Relaxed structures: Fm-3m PbF2(110) on C2/m BiSe2(100)

2 cells of PbF2(110) on 1 of BiSe2(100), with [1-10] along [010]; the film is strained by +3.0% and −0.1% in the plane and −1.5% along its normal. The learned potential PET-MAD placed the film on the substrate, for up to three pairs of terminations. DFT then relaxed up to 6 Å on each side of the interface, with the rest of the substrate held and the rest of the film rigid, and the same atoms of each slab alone.

The interface (16 Bi, 36 F, 18 Pb and 32 Se atoms), relaxed in r2SCAN+rVV10:
102
Lattice="4.1622 0 0 0 12.1382 0 0 0 57.6" pbc="T T F"
Se 0.021 0.497 6.797
Bi 1.554 4.266 7.533
Se 2.446 6.601 8.004
Bi 2.107 12.075 8.585
Se 0.016 9.944 8.755
Se 3.591 4.073 9.406
Se 0.013 1.92 10.395
Se 0.012 8.915 10.905
Bi 2.103 6.903 11.286
Se 2.044 11.706 11.986
Bi 2.081 2.245 12.525
Se 0 5.174 12.676
Se 2.081 8.134 13.757
Bi 0 11.063 13.908
Se 0 1.593 14.479
Bi 0 6.488 15.067
Se 2.081 4.425 15.407
Se 2.081 11.265 16.061
Se 2.081 9.092 17.027
Se 2.081 3.793 17.681
Bi 0 1.731 18.021
Se 0 6.626 18.609
Bi 0 9.294 19.18
Se 2.081 0.084 19.331
Se 0 3.045 20.412
Bi 2.081 5.973 20.563
Se 2.081 8.642 21.134
Bi 2.081 1.398 21.723
Se 0 11.474 22.062
Se 0 6.176 22.716
Se 0 4.003 23.682
Se 0 10.842 24.336
Bi 2.081 8.78 24.676
Se 2.081 1.536 25.264
Bi 2.081 4.205 25.835
Se 0 7.133 25.986
Se 2.081 10.094 27.068
Bi 0 0.884 27.219
Se 0.048 3.555 27.773
Bi 4.099 8.448 28.398
Se 2.054 6.37 28.743
Se 2.195 1.105 29.473
Se 3.192 11.239 30.326
Se 1.913 5.342 30.887
Bi 3.757 3.223 31.06
Se 3.941 8.317 31.553
Bi 1.897 9.899 32.5
Se 1.873 2.94 33.074
F 3.802 10.411 34.023
F 1.857 8.314 34.214
Pb 3.911 0.649 34.405
Pb 3.941 6.759 34.454
F 1.843 0.002 35.261
F 1.86 5.953 35.378
F 3.94 1.99 36.281
F 3.947 8.084 36.287
Pb 1.873 3.781 36.446
Pb 1.892 9.88 36.405
F 3.947 4.95 36.64
F 3.954 11.121 36.663
F 1.875 5.228 38.436
F 1.88 8.303 38.419
Pb 3.962 0.674 38.459
F 1.878 2.246 38.462
Pb 3.958 6.747 38.453
F 1.882 11.302 38.47
F 3.957 2.214 40.518
Pb 1.877 3.722 40.519
F 3.958 5.23 40.518
F 3.957 8.283 40.518
Pb 1.877 9.791 40.519
F 3.958 11.3 40.518
Pb 3.958 0.687 42.571
F 1.877 2.196 42.57
F 1.876 5.248 42.57
Pb 3.958 6.756 42.571
F 1.877 8.265 42.57
F 1.876 11.317 42.57
F 3.957 2.214 44.622
Pb 1.877 3.722 44.623
F 3.958 5.23 44.622
F 3.957 8.283 44.622
Pb 1.877 9.791 44.623
F 3.958 11.3 44.622
Pb 3.955 0.687 46.645
Pb 3.955 6.756 46.645
F 1.879 2.18 46.664
F 1.88 5.26 46.669
F 1.879 8.249 46.664
F 1.88 11.329 46.669
F 3.954 2.131 48.822
F 3.954 5.31 48.823
F 3.954 8.2 48.822
F 3.954 11.379 48.823
Pb 1.872 3.721 48.868
Pb 1.872 9.79 48.868
F 1.879 2.096 50.65
F 1.879 8.165 50.65
Pb 3.937 0.686 50.696
F 1.878 5.337 50.658
Pb 3.937 6.755 50.696
F 1.878 11.406 50.658

The strained slab of Fm-3m PbF2(110) alone (36 F and 18 Pb atoms), relaxed in r2SCAN+rVV10:
54
Lattice="4.1622 0 0 0 12.1382 0 0 0 30.24" pbc="T T F"
Pb 3.94 0.699 7.03
Pb 3.947 6.77 7.029
F 1.871 2.107 7.073
F 1.877 5.359 7.067
F 1.878 8.176 7.077
F 1.871 11.424 7.067
Pb 1.871 3.735 8.845
F 3.946 2.144 8.885
F 3.957 5.328 8.884
F 3.952 8.219 8.887
Pb 1.869 9.803 8.853
F 3.946 11.383 8.884
F 1.874 2.194 11.037
F 1.874 5.276 11.028
F 1.875 8.261 11.042
F 1.876 11.341 11.042
Pb 3.954 0.696 11.058
Pb 3.954 6.77 11.062
F 3.953 2.228 13.069
Pb 1.872 3.736 13.069
F 3.953 5.244 13.069
F 3.953 8.297 13.069
Pb 1.872 9.805 13.069
F 3.953 11.313 13.069
Pb 3.953 0.701 15.121
F 1.872 2.21 15.121
F 1.872 5.262 15.121
Pb 3.953 6.77 15.121
F 1.872 8.279 15.121
F 1.872 11.331 15.121
F 3.953 2.228 17.173
Pb 1.872 3.736 17.173
F 3.953 5.244 17.173
F 3.953 8.297 17.173
Pb 1.872 9.805 17.173
F 3.953 11.313 17.173
Pb 3.95 0.701 19.196
F 1.875 2.194 19.215
F 1.875 5.273 19.22
Pb 3.95 6.77 19.196
F 1.875 8.263 19.215
F 1.875 11.342 19.22
F 3.95 2.145 21.373
Pb 1.868 3.735 21.419
F 3.95 5.324 21.374
F 3.95 8.214 21.373
Pb 1.868 9.804 21.419
F 3.95 11.393 21.374
Pb 3.932 0.7 23.247
F 1.874 2.11 23.201
F 1.874 5.35 23.209
Pb 3.932 6.769 23.247
F 1.874 8.179 23.201
F 1.874 11.42 23.209
